Relaxed crystal structures

KBaCoH6 (F-43m), relaxed in r2SCAN:
{"group": "F-43m", "cell": {"a": 7.813}, "sites": [["K", "4a", 0, 0, 0], ["Ba", "4b", 0.5, 0.5, 0.5], ["Co", "4c", 0.25, 0.25, 0.25], ["H", "24g", 0.0515, 0.25, 0.25]]}

KBaIrH6 (F-43m), relaxed in r2SCAN:
{"group": "F-43m", "cell": {"a": 8.016}, "sites": [["K", "4a", 0, 0, 0], ["Ba", "4b", 0.5, 0.5, 0.5], ["Ir", "4c", 0.25, 0.25, 0.25], ["H", "24g", 0.0408, 0.25, 0.25]]}

LiBaIrH6 (R3m), relaxed in r2SCAN:
{"group": "R3m", "cell": {"a": 5.121, "c": 15.212}, "sites": [["Li", "3a", 0, 0, 0.915], ["Ba", "3a", 0, 0, 0.4462], ["Ir", "3a", 0, 0, 0.2227], ["H", "9b", 0.1544, 0.8456, 0.2841], ["H", "9b", 0.8439, 0.1561, 0.1599]]}

LiBaCoH6 (R3m), relaxed in r2SCAN:
{"group": "R3m", "cell": {"a": 4.959, "c": 14.847}, "sites": [["Li", "3a", 0, 0, 0.915], ["Ba", "3a", 0, 0, 0.4448], ["Co", "3a", 0, 0, 0.2215], ["H", "9b", 0.1467, 0.8533, 0.2798], ["H", "9b", 0.8512, 0.1488, 0.1626]]}

LiBaCoH6 (Cm), relaxed in r2SCAN:
{"group": "Cm", "cell": {"a": 8.99, "b": 4.845, "c": 5.733, "beta": 121.24}, "sites": [["Li", "2a", 0.875, 0, 0.745], ["Ba", "2a", 0.4368, 0, 0.3369], ["Co", "2a", 0.2234, 0, 0.6584], ["H", "2a", 0.4228, 0, 0.8187], ["H", "4b", 0.2257, 0.2307, 0.8428], ["H", "2a", 0.0225, 0, 0.5198], ["H", "4b", 0.2197, 0.2238, 0.4633]]}

BaCaOsH6 (F-43m), relaxed in r2SCAN:
{"group": "F-43m", "cell": {"a": 7.699}, "sites": [["Ca", "4a", 0, 0, 0], ["Ba", "4b", 0.5, 0.5, 0.5], ["Os", "4c", 0.25, 0.25, 0.25], ["H", "24g", 0.026, 0.25, 0.25]]}

NaBaIrH6 (F-43m), relaxed in PBEsol:
{"group": "F-43m", "cell": {"a": 7.71}, "sites": [["Na", "4a", 0, 0, 0], ["Ba", "4b", 0.5, 0.5, 0.5], ["Ir", "4c", 0.25, 0.25, 0.25], ["H", "24g", 0.0325, 0.25, 0.25]]}

LiBaIrH6 (P3m1), relaxed in PBEsol:
{"group": "P3m1", "cell": {"a": 4.901, "c": 5.001}, "sites": [["Ir", "1a", 0, 0, 0], ["Ba", "1b", "1/3", "2/3", 0.6285], ["Li", "1c", "2/3", "1/3", 0.0726], ["H", "3d", 0.1619, 0.8381, 0.1855], ["H", "3d", 0.8386, 0.1614, 0.8069]]}

NaBaCoH6 (F-43m), relaxed in r2SCAN:
{"group": "F-43m", "cell": {"a": 7.571}, "sites": [["Na", "4a", 0, 0, 0], ["Ba", "4b", 0.5, 0.5, 0.5], ["Co", "4c", 0.25, 0.25, 0.25], ["H", "24g", 0.0459, 0.25, 0.25]]}
